Relaxed surfaces of Ge4Se9 (Pca21)

Miller indices refer to the conventional cell with roughly a = 17.8 Å, b = 7.0 Å, c = 12.1 Å. A slab's termination, or an adsorbate's site, needn't be the most stable one. Unless it was free, the lattice is the bulk crystal's, which may come from another functional.

A (010) slab with CO added as an adsorbate (1 C, 32 Ge, 1 O and 72 Se atoms), relaxed in r2SCAN with the first 52 atoms held:
106
Lattice="11.6526 0 0 0 17.6177 0 0 0 27.1523" pbc="T T F"
Se 10.826 2.829 5.411
Se 4.999 5.98 5.411
Se 11.487 9.495 6.047
Se 5.66 16.932 6.047
Se 0.774 13.238 6.445
Se 6.601 13.189 6.445
Se 7.063 9.771 6.476
Se 1.237 16.656 6.476
Ge 11.54 0.958 6.812
Ge 5.713 7.851 6.812
Se 3.467 10.714 6.764
Se 9.293 15.713 6.764
Ge 11.17 11.389 7.028
Ge 5.343 15.037 7.028
Ge 11.305 3.814 7.523
Ge 5.479 4.995 7.523
Ge 5.59 11.328 7.549
Ge 11.416 15.099 7.549
Se 5.697 2.653 7.66
Se 11.524 6.156 7.66
Se 9.508 0.176 7.862
Se 3.681 8.633 7.862
Se 1.364 2.27 8.106
Se 7.191 6.539 8.106
Se 9.477 11.91 8.561
Se 3.651 14.516 8.561
Se 9.449 3.166 8.943
Se 3.623 5.642 8.943
Se 5.545 11.323 10.002
Se 11.371 15.103 10.002
Ge 5.796 2.542 10.079
Ge 11.622 6.267 10.079
Se 9.629 8.989 10.08
Se 3.803 17.437 10.08
Se 1.18 11.451 10.336
Ge 10.919 12.816 10.256
Ge 5.092 13.61 10.256
Se 7.006 14.976 10.336
Se 7.432 0.927 10.651
Se 0.986 4.255 10.749
Se 6.812 4.554 10.749
Se 1.606 7.882 10.651
Ge 10.72 2.944 10.934
Ge 4.894 5.865 10.934
Se 11.449 0.726 11.137
Se 5.622 8.083 11.137
Se 3.785 1.931 11.171
Se 9.611 6.878 11.171
Ge 0.027 9.554 11.154
Ge 5.854 16.872 11.154
Se 9.346 12.604 12.009
Se 3.52 13.822 12.009
Se 9.426 3.856 12.742
Se 3.58 4.984 12.739
Ge 11.638 0.732 13.532
Ge 5.828 8.096 13.515
Se 11.431 9.537 13.503
Se 3.772 10.756 13.525
Se 5.578 16.899 13.513
Se 9.578 15.692 13.679
Ge 10.703 11.76 13.76
Se 0.947 13.14 13.782
Se 6.798 13.348 13.842
Ge 4.873 14.672 13.768
Se 7.417 9.772 13.974
Se 1.563 16.69 14.109
Se 1.166 2.605 14.418
Se 6.979 6.228 14.429
Ge 10.956 4.03 14.572
Ge 5.097 4.826 14.573
Se 3.793 8.658 14.619
Ge 5.794 11.369 14.612
Se 9.61 0.215 14.675
Ge 11.616 15.056 14.72
Se 5.923 2.66 15.024
Se 0.139 6.185 15.079
Se 3.588 14.458 15.747
Se 9.452 11.986 15.756
Se 9.508 3.156 16.265
Se 3.652 5.69 16.276
Se 1.364 11.005 16.542
Se 9.561 8.908 16.838
Se 3.797 17.414 16.948
Se 5.659 11.37 16.993
Se 7.127 15.144 16.983
Se 11.614 14.882 17.119
Ge 11.33 12.551 17.173
Ge 5.296 13.674 17.243
Ge 5.688 2.585 17.408
Ge 11.466 6.218 17.466
Ge 11.223 2.546 17.757
Ge 5.347 6.251 17.806
Ge 11.567 9.715 17.91
Se 9.287 6.891 18.023
Se 3.559 1.86 18.089
Ge 5.821 16.771 18.071
Se 7.264 1.003 18.232
Se 1.235 7.844 18.49
Se 11.582 0.585 18.582
Se 0.704 4.359 18.65
Se 6.529 4.437 18.625
Se 5.691 8.181 18.703
Se 10.869 11.588 19.291
Se 4.44 13.982 19.413
C 5.165 15.849 19.766
O 5.079 16.316 20.845

A (010) slab with CO added as an adsorbate (1 C, 32 Ge, 1 O and 72 Se atoms), relaxed in r2SCAN with the first 52 atoms held:
106
Lattice="11.6526 0 0 0 17.6177 0 0 0 27.1523" pbc="T T F"
Se 10.826 2.829 5.411
Se 4.999 5.98 5.411
Se 11.487 9.495 6.047
Se 5.66 16.932 6.047
Se 0.774 13.238 6.445
Se 6.601 13.189 6.445
Se 7.063 9.771 6.476
Se 1.237 16.656 6.476
Ge 11.54 0.958 6.812
Ge 5.713 7.851 6.812
Se 3.467 10.714 6.764
Se 9.293 15.713 6.764
Ge 11.17 11.389 7.028
Ge 5.343 15.037 7.028
Ge 11.305 3.814 7.523
Ge 5.479 4.995 7.523
Ge 5.59 11.328 7.549
Ge 11.416 15.099 7.549
Se 5.697 2.653 7.66
Se 11.524 6.156 7.66
Se 9.508 0.176 7.862
Se 3.681 8.633 7.862
Se 1.364 2.27 8.106
Se 7.191 6.539 8.106
Se 9.477 11.91 8.561
Se 3.651 14.516 8.561
Se 9.449 3.166 8.943
Se 3.623 5.642 8.943
Se 5.545 11.323 10.002
Se 11.371 15.103 10.002
Ge 5.796 2.542 10.079
Ge 11.622 6.267 10.079
Se 9.629 8.989 10.08
Se 3.803 17.437 10.08
Se 1.18 11.451 10.336
Ge 10.919 12.816 10.256
Ge 5.092 13.61 10.256
Se 7.006 14.976 10.336
Se 7.432 0.927 10.651
Se 0.986 4.255 10.749
Se 6.812 4.554 10.749
Se 1.606 7.882 10.651
Ge 10.72 2.944 10.934
Ge 4.894 5.865 10.934
Se 11.449 0.726 11.137
Se 5.622 8.083 11.137
Se 3.785 1.931 11.171
Se 9.611 6.878 11.171
Ge 0.027 9.554 11.154
Ge 5.854 16.872 11.154
Se 9.346 12.604 12.009
Se 3.52 13.822 12.009
Se 9.42 3.845 12.749
Se 3.599 4.961 12.756
Ge 11.644 0.709 13.527
Ge 5.829 8.092 13.528
Se 11.424 9.522 13.501
Se 5.592 16.892 13.503
Se 3.799 10.768 13.628
Se 9.617 15.655 13.631
Ge 10.709 11.749 13.756
Se 0.972 13.104 13.785
Se 6.806 13.322 13.794
Ge 4.882 14.664 13.758
Se 7.421 9.751 14.065
Se 1.582 16.668 14.066
Se 1.149 2.584 14.435
Se 6.974 6.217 14.453
Ge 10.929 3.994 14.598
Ge 5.1 4.806 14.614
Se 9.618 0.165 14.656
Se 3.803 8.642 14.656
Ge 5.83 11.385 14.691
Ge 11.646 15.033 14.698
Se 5.935 2.651 15.139
Se 0.104 6.149 15.122
Se 9.469 11.983 15.755
Se 3.634 14.431 15.753
Se 9.468 3.114 16.284
Se 3.625 5.676 16.292
Se 1.371 10.966 16.558
Se 7.182 15.435 16.579
Se 9.545 8.892 16.853
Se 3.705 17.497 16.864
Se 5.813 11.533 17.092
Se 11.649 14.867 17.098
Ge 11.351 12.536 17.168
Ge 5.507 13.86 17.169
Ge 5.584 2.59 17.524
Ge 11.425 6.191 17.507
Ge 11.163 2.515 17.798
Ge 5.305 6.267 17.825
Ge 11.553 9.697 17.923
Ge 5.707 16.696 17.947
Se 3.404 1.893 18.048
Se 9.249 6.886 18.05
Se 1.204 7.816 18.52
Se 11.521 0.556 18.624
Se 6.99 0.962 18.575
Se 0.632 4.33 18.71
Se 6.429 4.453 18.735
Se 5.66 8.221 18.664
Se 10.859 11.588 19.286
Se 5.011 14.795 19.293
O 6.492 14.931 24.155
C 6.688 13.95 24.671

A (010) slab (32 Ge and 72 Se atoms), relaxed in r2SCAN+D4 with the first 48 atoms held:
104
Lattice="12.2461 0 0 0 17.894 0 0 0 27.1967" pbc="T T F"
Se 5.907 11.592 11.18
Se 12.03 15.249 11.18
Ge 6.102 2.596 11.344
Ge 12.225 6.351 11.344
Se 10.201 9.085 11.274
Se 4.078 17.756 11.274
Ge 11.429 12.985 11.403
Ge 5.306 13.856 11.403
Se 1.095 11.609 11.494
Se 7.218 15.232 11.494
Se 7.713 0.936 11.873
Se 1.59 8.011 11.873
Se 0.98 4.367 12.138
Se 7.103 4.58 12.138
Ge 11.3 3.037 12.286
Ge 5.177 5.91 12.286
Ge 12.242 9.694 12.348
Ge 6.119 17.148 12.348
Se 4.061 1.953 12.382
Se 10.184 6.994 12.382
Se 11.996 0.798 12.483
Se 5.873 8.149 12.483
Se 9.888 12.803 13.198
Se 3.765 14.038 13.198
Se 9.888 3.856 13.999
Se 3.765 5.091 13.999
Se 11.996 9.745 14.714
Se 5.873 17.096 14.714
Ge 12.242 0.747 14.848
Ge 6.119 8.201 14.848
Se 4.061 10.9 14.815
Se 10.184 15.941 14.815
Ge 11.3 11.984 14.911
Ge 5.177 14.857 14.911
Se 0.98 13.314 15.059
Se 7.103 13.527 15.059
Se 7.713 9.883 15.323
Se 1.59 16.958 15.323
Se 1.095 2.662 15.703
Se 7.218 6.285 15.703
Ge 11.429 4.038 15.794
Ge 5.306 4.909 15.794
Se 10.201 0.138 15.923
Se 4.078 8.809 15.923
Ge 6.102 11.543 15.853
Ge 12.225 15.298 15.853
Se 5.907 2.645 16.016
Se 12.03 6.302 16.016
Se 11.37 2.762 6.808
Se 5.247 6.185 6.808
Se 0.208 9.612 7.566
Se 6.331 17.229 7.566
Se 6.938 13.389 7.67
Se 0.815 13.452 7.67
Se 7.332 9.92 7.767
Se 1.209 16.921 7.767
Se 3.725 10.895 8.073
Se 9.848 15.946 8.073
Ge 12.092 0.91 8.216
Ge 5.969 8.037 8.216
Ge 11.942 11.544 8.379
Ge 5.819 15.297 8.379
Ge 5.884 11.545 8.761
Ge 12.008 15.296 8.761
Se 6.043 2.825 8.94
Ge 11.842 3.787 8.899
Ge 5.719 5.16 8.899
Se 12.167 6.122 8.94
Se 10.078 0.074 9.256
Se 3.955 8.873 9.256
Se 1.287 2.241 9.54
Se 7.41 6.706 9.54
Se 10.053 12.094 9.67
Se 3.93 14.747 9.67
Se 9.975 3.246 10.337
Se 3.852 5.701 10.337
Se 9.975 12.193 16.86
Se 3.852 14.648 16.86
Se 10.053 3.147 17.527
Se 3.93 5.8 17.527
Se 1.287 11.188 17.657
Se 7.41 15.653 17.657
Se 10.078 9.021 17.94
Se 3.955 17.82 17.94
Se 6.043 11.772 18.256
Ge 11.842 12.734 18.298
Ge 5.719 14.107 18.298
Se 12.167 15.069 18.256
Ge 5.884 2.598 18.436
Ge 12.008 6.349 18.436
Ge 11.942 2.597 18.817
Ge 5.819 6.35 18.817
Ge 12.092 9.857 18.981
Ge 5.969 16.984 18.981
Se 3.725 1.948 19.123
Se 9.848 6.999 19.123
Se 7.332 0.973 19.43
Se 1.209 7.974 19.43
Se 6.938 4.442 19.526
Se 0.815 4.505 19.526
Se 0.208 0.665 19.631
Se 6.331 8.282 19.631
Se 11.37 11.709 20.389
Se 5.247 15.132 20.389

A (010) slab with CO added as an adsorbate (1 C, 32 Ge, 1 O and 72 Se atoms), relaxed in r2SCAN+D4 with the first 52 atoms held:
106
Lattice="12.2461 0 0 0 17.894 0 0 0 27.1967" pbc="T T F"
Se 11.37 2.762 5.558
Se 5.247 6.185 5.558
Se 0.208 9.612 6.316
Se 6.331 17.229 6.316
Se 6.938 13.389 6.42
Se 0.815 13.452 6.42
Se 7.332 9.92 6.517
Se 1.209 16.921 6.517
Se 3.725 10.895 6.823
Se 9.848 15.946 6.823
Ge 12.092 0.91 6.966
Ge 5.969 8.037 6.966
Ge 11.942 11.544 7.129
Ge 5.819 15.297 7.129
Ge 5.884 11.545 7.511
Ge 12.008 15.296 7.511
Ge 11.842 3.787 7.649
Ge 5.719 5.16 7.649
Se 6.043 2.825 7.69
Se 12.167 6.122 7.69
Se 10.078 0.074 8.006
Se 3.955 8.873 8.006
Se 1.287 2.241 8.29
Se 7.41 6.706 8.29
Se 10.053 12.094 8.42
Se 3.93 14.747 8.42
Se 9.975 3.246 9.087
Se 3.852 5.701 9.087
Se 5.907 11.592 9.93
Se 12.03 15.249 9.93
Se 10.201 9.085 10.024
Se 4.078 17.756 10.024
Ge 6.102 2.596 10.094
Ge 12.225 6.351 10.094
Se 1.095 11.609 10.244
Ge 11.429 12.985 10.153
Ge 5.306 13.856 10.153
Se 7.218 15.232 10.244
Se 7.713 0.936 10.623
Se 1.59 8.011 10.623
Se 0.98 4.367 10.888
Se 7.103 4.58 10.888
Ge 11.3 3.037 11.036
Ge 5.177 5.91 11.036
Se 4.061 1.953 11.132
Se 10.184 6.994 11.132
Ge 12.242 9.694 11.098
Ge 6.119 17.148 11.098
Se 11.996 0.798 11.233
Se 5.873 8.149 11.233
Se 9.888 12.803 11.948
Se 3.765 14.038 11.948
Se 3.762 5.065 12.74
Se 9.972 3.933 12.796
Se 12.017 9.762 13.437
Se 5.886 17.083 13.449
Ge 12.244 0.735 13.607
Ge 6.077 8.24 13.604
Se 4.061 10.905 13.557
Ge 11.32 12.008 13.649
Se 0.963 13.422 13.581
Se 7.096 13.472 13.654
Ge 5.183 14.844 13.664
Se 10.186 15.968 13.742
Se 7.708 9.888 14.041
Se 1.602 16.966 14.11
Se 1.185 2.644 14.41
Ge 11.58 4.104 14.54
Ge 5.292 4.858 14.523
Se 7.19 6.305 14.486
Ge 6.11 11.547 14.589
Se 4.045 8.828 14.69
Ge 0.025 15.291 14.669
Se 10.235 0.197 14.773
Se 6.24 2.722 14.79
Se 0.307 6.228 14.902
Se 10.057 12.242 15.628
Se 3.847 14.656 15.603
Se 10.229 3.251 16.306
Se 4.033 5.75 16.324
Se 1.405 11.192 16.313
Se 10.275 8.987 16.619
Se 7.411 15.435 16.706
Se 4.163 17.811 16.758
Se 6.015 11.68 16.964
Ge 11.967 12.699 17.037
Ge 5.586 13.984 17.108
Se 0.109 15.016 17.052
Ge 6.151 2.666 17.18
Ge 12.234 6.321 17.282
Ge 6.088 6.405 17.324
Ge 12.122 2.619 17.569
Ge 0.018 9.833 17.68
Se 10.026 6.973 17.802
Ge 6.201 17.118 17.816
Se 7.706 1.027 17.925
Se 4.01 1.976 17.902
Se 1.389 7.997 18.246
Se 6.588 8.337 18.17
Se 0.359 0.652 18.316
Se 7.123 4.53 18.27
Se 0.948 4.482 18.452
Se 11.553 11.653 19.121
Se 4.796 14.394 19.282
C 5.565 16.257 19.547
O 5.509 16.766 20.609

A (010) slab with CO added as an adsorbate (1 C, 32 Ge, 1 O and 72 Se atoms), relaxed in r2SCAN+D4 with the first 52 atoms held:
106
Lattice="12.2461 0 0 0 17.894 0 0 0 27.1967" pbc="T T F"
Se 11.37 2.762 5.558
Se 5.247 6.185 5.558
Se 0.208 9.612 6.316
Se 6.331 17.229 6.316
Se 6.938 13.389 6.42
Se 0.815 13.452 6.42
Se 7.332 9.92 6.517
Se 1.209 16.921 6.517
Se 3.725 10.895 6.823
Se 9.848 15.946 6.823
Ge 12.092 0.91 6.966
Ge 5.969 8.037 6.966
Ge 11.942 11.544 7.129
Ge 5.819 15.297 7.129
Ge 5.884 11.545 7.511
Ge 12.008 15.296 7.511
Ge 11.842 3.787 7.649
Ge 5.719 5.16 7.649
Se 6.043 2.825 7.69
Se 12.167 6.122 7.69
Se 10.078 0.074 8.006
Se 3.955 8.873 8.006
Se 1.287 2.241 8.29
Se 7.41 6.706 8.29
Se 10.053 12.094 8.42
Se 3.93 14.747 8.42
Se 9.975 3.246 9.087
Se 3.852 5.701 9.087
Se 5.907 11.592 9.93
Se 12.03 15.249 9.93
Se 10.201 9.085 10.024
Se 4.078 17.756 10.024
Ge 6.102 2.596 10.094
Ge 12.225 6.351 10.094
Se 1.095 11.609 10.244
Ge 11.429 12.985 10.153
Ge 5.306 13.856 10.153
Se 7.218 15.232 10.244
Se 7.713 0.936 10.623
Se 1.59 8.011 10.623
Se 0.98 4.367 10.888
Se 7.103 4.58 10.888
Ge 11.3 3.037 11.036
Ge 5.177 5.91 11.036
Se 4.061 1.953 11.132
Se 10.184 6.994 11.132
Ge 12.242 9.694 11.098
Ge 6.119 17.148 11.098
Se 11.996 0.798 11.233
Se 5.873 8.149 11.233
Se 9.888 12.803 11.948
Se 3.765 14.038 11.948
Se 9.909 3.909 12.739
Se 3.825 5.032 12.786
Se 12.023 9.759 13.438
Se 5.896 17.082 13.437
Ge 12.197 0.712 13.609
Ge 6.115 8.224 13.607
Se 0.972 13.403 13.602
Se 7.103 13.443 13.595
Ge 5.198 14.837 13.647
Se 4.09 10.899 13.677
Ge 11.315 12.001 13.654
Se 10.201 15.941 13.736
Se 7.73 9.881 14.105
Se 1.579 16.979 14.161
Se 7.269 6.311 14.44
Se 1.071 2.661 14.485
Ge 11.383 4.112 14.59
Ge 5.4 4.873 14.556
Se 4.096 8.792 14.739
Ge 6.157 11.56 14.651
Ge 0.026 15.267 14.685
Se 10.191 0.188 14.776
Se 6.344 2.73 14.903
Se 0.127 6.225 14.898
Se 10.039 12.24 15.625
Se 3.915 14.597 15.614
Se 10.182 3.148 16.334
Se 4.02 5.712 16.306
Se 1.364 11.117 16.333
Se 7.491 15.661 16.338
Se 4.11 17.858 16.616
Se 10.219 8.895 16.687
Se 6.206 11.823 17.039
Ge 5.808 14.137 17.038
Ge 0.15 2.277 17.136
Ge 11.941 12.635 17.053
Se 0.119 14.957 17.066
Ge 6.067 2.648 17.275
Ge 12.211 6.196 17.304
Ge 5.892 6.343 17.591
Ge 12.226 9.749 17.706
Ge 6.086 17.005 17.696
Se 3.866 1.974 17.806
Se 10.015 6.885 17.873
Se 1.353 7.912 18.247
Se 7.44 0.962 18.266
Se 0.953 4.299 18.261
Se 6.374 8.3 18.358
Se 6.99 4.483 18.462
Se 11.521 11.599 19.136
Se 5.359 15.181 19.122
Se 1.626 17.298 19.77
C 1.777 0.843 20.674
O 1.886 1.824 21.275

A (010) slab with CO added as an adsorbate (1 C, 32 Ge, 1 O and 72 Se atoms), relaxed in r2SCAN+D4 with the first 52 atoms held:
106
Lattice="12.2461 0 0 0 17.894 0 0 0 27.1967" pbc="T T F"
Se 11.37 2.762 5.558
Se 5.247 6.185 5.558
Se 0.208 9.612 6.316
Se 6.331 17.229 6.316
Se 6.938 13.389 6.42
Se 0.815 13.452 6.42
Se 7.332 9.92 6.517
Se 1.209 16.921 6.517
Se 3.725 10.895 6.823
Se 9.848 15.946 6.823
Ge 12.092 0.91 6.966
Ge 5.969 8.037 6.966
Ge 11.942 11.544 7.129
Ge 5.819 15.297 7.129
Ge 5.884 11.545 7.511
Ge 12.008 15.296 7.511
Ge 11.842 3.787 7.649
Ge 5.719 5.16 7.649
Se 6.043 2.825 7.69
Se 12.167 6.122 7.69
Se 10.078 0.074 8.006
Se 3.955 8.873 8.006
Se 1.287 2.241 8.29
Se 7.41 6.706 8.29
Se 10.053 12.094 8.42
Se 3.93 14.747 8.42
Se 9.975 3.246 9.087
Se 3.852 5.701 9.087
Se 5.907 11.592 9.93
Se 12.03 15.249 9.93
Se 10.201 9.085 10.024
Se 4.078 17.756 10.024
Ge 6.102 2.596 10.094
Ge 12.225 6.351 10.094
Se 1.095 11.609 10.244
Ge 11.429 12.985 10.153
Ge 5.306 13.856 10.153
Se 7.218 15.232 10.244
Se 7.713 0.936 10.623
Se 1.59 8.011 10.623
Se 0.98 4.367 10.888
Se 7.103 4.58 10.888
Ge 11.3 3.037 11.036
Ge 5.177 5.91 11.036
Se 4.061 1.953 11.132
Se 10.184 6.994 11.132
Ge 12.242 9.694 11.098
Ge 6.119 17.148 11.098
Se 11.996 0.798 11.233
Se 5.873 8.149 11.233
Se 9.888 12.803 11.948
Se 3.765 14.038 11.948
Se 9.936 3.915 12.78
Se 3.832 5.026 12.792
Se 12.015 9.752 13.437
Se 5.89 17.09 13.437
Ge 12.22 0.715 13.608
Ge 6.114 8.229 13.605
Ge 11.316 11.996 13.65
Se 0.979 13.386 13.597
Se 7.103 13.458 13.593
Ge 5.193 14.846 13.65
Se 4.089 10.91 13.678
Se 10.207 15.922 13.674
Se 7.729 9.893 14.08
Se 1.595 16.954 14.094
Se 7.266 6.318 14.439
Se 1.113 2.632 14.463
Ge 11.491 4.077 14.564
Ge 5.401 4.882 14.572
Ge 6.16 11.572 14.644
Se 10.203 0.136 14.735
Se 4.1 8.805 14.743
Ge 0.031 15.267 14.65
Se 0.203 6.208 14.932
Se 6.355 2.748 14.953
Se 10.036 12.233 15.619
Se 3.915 14.605 15.619
Se 10.123 3.211 16.318
Se 4.008 5.721 16.314
Se 1.358 11.15 16.333
Se 7.484 15.687 16.334
Se 10.197 8.967 16.654
Se 4.078 17.866 16.655
Se 6.22 11.834 17.03
Ge 11.936 12.686 17.036
Ge 5.816 14.149 17.034
Se 0.09 15.002 17.036
Ge 6.027 2.641 17.325
Ge 12.15 6.297 17.309
Ge 12.027 2.584 17.563
Ge 5.845 6.333 17.657
Ge 12.195 9.818 17.702
Ge 6.074 17.017 17.706
Se 9.952 6.96 17.849
Se 3.826 1.979 17.851
Se 0.284 0.625 18.317
Se 7.432 0.968 18.288
Se 1.314 7.971 18.266
Se 6.398 8.301 18.353
Se 0.852 4.445 18.465
Se 6.964 4.481 18.51
Se 11.496 11.656 19.126
Se 5.376 15.175 19.126
C 3.766 5.946 20.062
O 3.639 6.046 21.176

A (010) slab (32 Ge and 72 Se atoms), relaxed in r2SCAN+D4 with the first 52 atoms held:
104
Lattice="12.2461 0 0 0 17.894 0 0 0 27.1967" pbc="T T F"
Se 11.37 2.762 5.558
Se 5.247 6.185 5.558
Se 0.208 9.612 6.316
Se 6.331 17.229 6.316
Se 6.938 13.389 6.42
Se 0.815 13.452 6.42
Se 7.332 9.92 6.517
Se 1.209 16.921 6.517
Se 3.725 10.895 6.823
Se 9.848 15.946 6.823
Ge 12.092 0.91 6.966
Ge 5.969 8.037 6.966
Ge 11.942 11.544 7.129
Ge 5.819 15.297 7.129
Ge 5.884 11.545 7.511
Ge 12.008 15.296 7.511
Ge 11.842 3.787 7.649
Ge 5.719 5.16 7.649
Se 6.043 2.825 7.69
Se 12.167 6.122 7.69
Se 10.078 0.074 8.006
Se 3.955 8.873 8.006
Se 1.287 2.241 8.29
Se 7.41 6.706 8.29
Se 10.053 12.094 8.42
Se 3.93 14.747 8.42
Se 9.975 3.246 9.087
Se 3.852 5.701 9.087
Se 5.907 11.592 9.93
Se 12.03 15.249 9.93
Se 10.201 9.085 10.024
Se 4.078 17.756 10.024
Ge 6.102 2.596 10.094
Ge 12.225 6.351 10.094
Se 1.095 11.609 10.244
Ge 11.429 12.985 10.153
Ge 5.306 13.856 10.153
Se 7.218 15.232 10.244
Se 7.713 0.936 10.623
Se 1.59 8.011 10.623
Se 0.98 4.367 10.888
Se 7.103 4.58 10.888
Ge 11.3 3.037 11.036
Ge 5.177 5.91 11.036
Se 4.061 1.953 11.132
Se 10.184 6.994 11.132
Ge 12.242 9.694 11.098
Ge 6.119 17.148 11.098
Se 11.996 0.798 11.233
Se 5.873 8.149 11.233
Se 9.888 12.803 11.948
Se 3.765 14.038 11.948
Se 9.942 3.915 12.785
Se 3.813 5.032 12.778
Se 12.013 9.753 13.437
Se 5.887 17.092 13.436
Ge 12.224 0.718 13.607
Ge 6.094 8.234 13.608
Se 0.981 13.386 13.594
Se 7.101 13.459 13.604
Se 4.081 10.92 13.665
Ge 11.318 11.998 13.65
Ge 5.19 14.848 13.652
Se 10.207 15.927 13.679
Se 7.713 9.889 14.097
Se 1.6 16.954 14.079
Se 1.121 2.632 14.458
Se 7.235 6.317 14.462
Ge 11.503 4.078 14.567
Ge 5.368 4.871 14.563
Ge 6.147 11.576 14.649
Ge 0.037 15.271 14.645
Se 10.21 0.139 14.741
Se 4.073 8.814 14.73
Se 6.326 2.741 14.93
Se 0.216 6.21 14.933
Se 10.046 12.24 15.622
Se 3.91 14.62 15.621
Se 10.127 3.224 16.32
Se 4.009 5.743 16.319
Se 1.371 11.158 16.33
Se 7.484 15.687 16.346
Se 4.073 17.871 16.645
Se 10.209 8.983 16.655
Se 6.19 11.835 17.037
Ge 11.95 12.694 17.034
Ge 5.806 14.154 17.04
Se 0.101 15.01 17.031
Ge 6.021 2.648 17.308
Ge 12.152 6.307 17.311
Ge 12.013 2.601 17.592
Ge 5.927 6.36 17.55
Ge 12.21 9.826 17.701
Ge 6.066 17.025 17.703
Se 3.822 1.985 17.84
Se 9.954 6.973 17.842
Se 0.264 0.637 18.334
Se 7.433 0.977 18.26
Se 1.32 7.976 18.269
Se 6.456 8.32 18.289
Se 0.85 4.458 18.48
Se 6.971 4.494 18.471
Se 11.515 11.666 19.126
Se 5.356 15.189 19.125

A (010) slab with H added as an adsorbate (32 Ge, 1 H and 72 Se atoms, net moment 1 μB), relaxed in RPBE with the first 78 atoms held:
105
Lattice="12.2461 0 0 0 17.894 0 0 0 27.4022" pbc="T T F"
Se 11.188 2.914 5.417
Se 5.065 6.033 5.417
Se 11.36 9.924 5.481
Se 5.237 16.917 5.481
Se 7.225 9.891 6.427
Se 6.755 13.374 6.376
Se 0.632 13.467 6.376
Se 1.102 16.95 6.427
Ge 11.965 0.996 6.801
Ge 5.842 7.951 6.801
Se 3.618 10.87 6.767
Ge 11.421 11.672 6.796
Ge 5.297 15.169 6.796
Se 9.741 15.971 6.767
Ge 11.708 3.866 7.575
Ge 5.585 5.081 7.575
Ge 5.78 11.489 7.571
Ge 11.903 15.352 7.571
Se 5.862 2.708 7.713
Se 11.985 6.239 7.713
Se 9.928 0.169 7.896
Se 3.805 8.778 7.896
Se 1.237 2.325 8.101
Se 7.36 6.622 8.101
Se 9.95 12.058 8.634
Se 3.827 14.783 8.634
Se 9.906 3.103 9.111
Se 3.783 5.844 9.111
Se 5.787 11.515 10.086
Se 11.91 15.326 10.086
Ge 6.086 2.585 10.164
Ge 12.209 6.362 10.164
Se 10.172 9.105 10.165
Se 4.048 17.736 10.165
Ge 11.435 13.007 10.335
Ge 5.312 13.834 10.335
Se 1.146 11.645 10.421
Se 7.269 15.196 10.421
Se 7.744 0.933 10.707
Se 1.621 8.014 10.707
Se 1.022 4.331 10.853
Se 7.145 4.616 10.853
Ge 11.316 2.994 11.047
Ge 5.193 5.953 11.047
Ge 0.007 9.699 11.237
Ge 6.13 17.142 11.237
Se 12.038 0.737 11.268
Se 4.05 1.962 11.285
Se 10.173 6.985 11.285
Se 5.915 8.21 11.268
Se 9.876 12.813 12.153
Se 3.753 14.028 12.153
Se 9.876 3.866 12.749
Se 3.753 5.081 12.749
Se 12.038 9.684 13.634
Se 4.05 10.909 13.618
Se 10.173 15.932 13.618
Se 5.915 17.157 13.634
Ge 0.007 0.752 13.665
Ge 6.13 8.195 13.665
Ge 11.316 11.941 13.855
Ge 5.193 14.9 13.855
Se 1.022 13.278 14.049
Se 7.145 13.563 14.049
Se 7.744 9.88 14.195
Se 1.621 16.961 14.195
Se 1.146 2.698 14.481
Se 7.269 6.249 14.481
Ge 11.435 4.06 14.567
Ge 5.312 4.887 14.567
Se 10.172 0.158 14.737
Se 4.048 8.789 14.737
Ge 6.086 11.532 14.738
Ge 12.209 15.309 14.738
Se 5.787 2.568 14.816
Se 11.91 6.379 14.816
Se 9.906 12.05 15.791
Se 3.783 14.791 15.791
Se 10.05 3.141 16.327
Se 3.821 5.823 16.266
Se 1.226 11.261 16.823
Se 7.355 15.572 16.806
Se 9.919 9.086 17.011
Se 3.804 17.73 17.003
Se 5.864 11.657 17.19
Se 12.01 15.175 17.191
Ge 5.789 2.555 17.325
Ge 11.696 12.8 17.334
Ge 5.579 14.028 17.33
Ge 11.921 6.364 17.351
Ge 11.962 2.52 17.741
Se 3.624 1.932 18.132
Ge 5.29 6.213 18.104
Se 9.744 6.994 18.126
Ge 11.943 9.928 18.115
Ge 5.834 16.899 18.103
Se 7.205 0.948 18.503
Se 6.779 4.437 18.502
Se 1.078 8.001 18.514
Se 0.693 4.571 18.601
H 10.824 0.219 19.066
Se 5.227 7.95 19.434
Se 11.157 11.858 19.487
Se 5.055 14.984 19.486
Se 11.164 1.468 19.793
